Relaxed surfaces of MgTiO3 (R-3)

Miller indices refer to the conventional cell with roughly a = 5.1 Å, c = 13.9 Å. A slab's termination, or an adsorbate's site, needn't be the most stable one. Unless it was free, the lattice is the bulk crystal's, which may come from another functional.

A (01-12) slab with OH added as an adsorbate (1 H, 4 Mg, 13 O and 4 Ti atoms, net moment 1 μB), relaxed in r2SCAN with the first 10 atoms held:
22
Lattice="5.0535 0 0 0 5.4697 0 0 0 20.7883" pbc="T T F"
O 4.351 3.12 6.16
O 3.444 0.455 6.263
Mg 2.669 4.073 6.58
Ti 4.849 1.473 6.68
O 1.064 5.388 7.131
O 1.584 2.501 7.291
Ti 2.398 1.014 8.018
Mg 0.078 3.865 8.008
O 4.2 1.742 8.41
O 3.272 4.55 8.538
O 1.796 0.912 9.743
O 0.871 3.689 9.944
Mg 5.034 1.755 10.228
Ti 2.579 4.422 10.252
O 3.522 3.039 11.033
O 4.055 0.177 11.07
Mg 2.528 1.392 11.648
Ti 0.044 4.287 11.913
O 0.88 2.441 11.969
O 1.651 5.088 12.041
O 4.351 4.277 13.577
H 3.394 4.227 13.69

A (01-12) slab (4 Mg, 12 O and 4 Ti atoms), relaxed in r2SCAN with the first 10 atoms held:
20
Lattice="5.0535 0 0 0 5.4697 0 0 0 20.7883" pbc="T T F"
O 4.351 3.12 6.16
O 3.444 0.455 6.263
Mg 2.669 4.073 6.58
Ti 4.849 1.473 6.68
O 1.064 5.388 7.131
O 1.584 2.501 7.291
Ti 2.398 1.014 8.018
Mg 0.078 3.865 8.008
O 4.2 1.742 8.41
O 3.272 4.55 8.538
O 1.783 0.918 9.751
O 0.855 3.726 9.878
Mg 4.977 1.601 10.28
Ti 2.657 4.455 10.271
O 3.473 2.968 11
O 3.991 0.08 11.158
Ti 0.207 3.993 11.608
Mg 2.388 1.395 11.709
O 1.611 5.013 12.025
O 0.706 2.346 12.127

A (01-12) slab (4 Mg, 12 O and 4 Ti atoms), relaxed in HSE06+D4 with the first 10 atoms held:
20
Lattice="5.0535 0 0 0 5.4697 0 0 0 20.7883" pbc="T T F"
O 4.351 3.12 6.16
O 3.444 0.455 6.263
Mg 2.669 4.073 6.58
Ti 4.849 1.473 6.68
O 1.064 5.388 7.131
O 1.584 2.501 7.291
Ti 2.398 1.014 8.018
Mg 0.078 3.865 8.008
O 4.2 1.742 8.41
O 3.272 4.55 8.538
O 1.781 0.911 9.731
O 0.865 3.729 9.863
Mg 4.978 1.597 10.266
Ti 2.655 4.456 10.254
O 3.475 2.977 10.973
O 3.988 0.072 11.132
Ti 0.207 3.998 11.573
Mg 2.383 1.401 11.674
O 1.601 5.016 11.984
O 0.707 2.364 12.095

A (01-12) slab with OH added as an adsorbate (1 H, 4 Mg, 13 O and 4 Ti atoms, net moment 1 μB), relaxed in HSE06+D4 with the first 10 atoms held:
22
Lattice="5.0535 0 0 0 5.4697 0 0 0 20.7883" pbc="T T F"
O 4.351 3.12 6.16
O 3.444 0.455 6.263
Mg 2.669 4.073 6.58
Ti 4.849 1.473 6.68
O 1.064 5.388 7.131
O 1.584 2.501 7.291
Ti 2.398 1.014 8.018
Mg 0.078 3.865 8.008
O 4.2 1.742 8.41
O 3.272 4.55 8.538
O 1.798 0.905 9.722
O 0.882 3.677 9.932
Mg 5.037 1.751 10.202
Ti 2.573 4.419 10.232
O 4.056 0.177 11.041
O 3.529 3.051 11.006
Mg 2.537 1.394 11.602
O 0.883 2.436 11.944
Ti 0.05 4.298 11.856
O 1.649 5.09 11.981
O 4.394 4.28 13.522
H 3.446 4.238 13.667
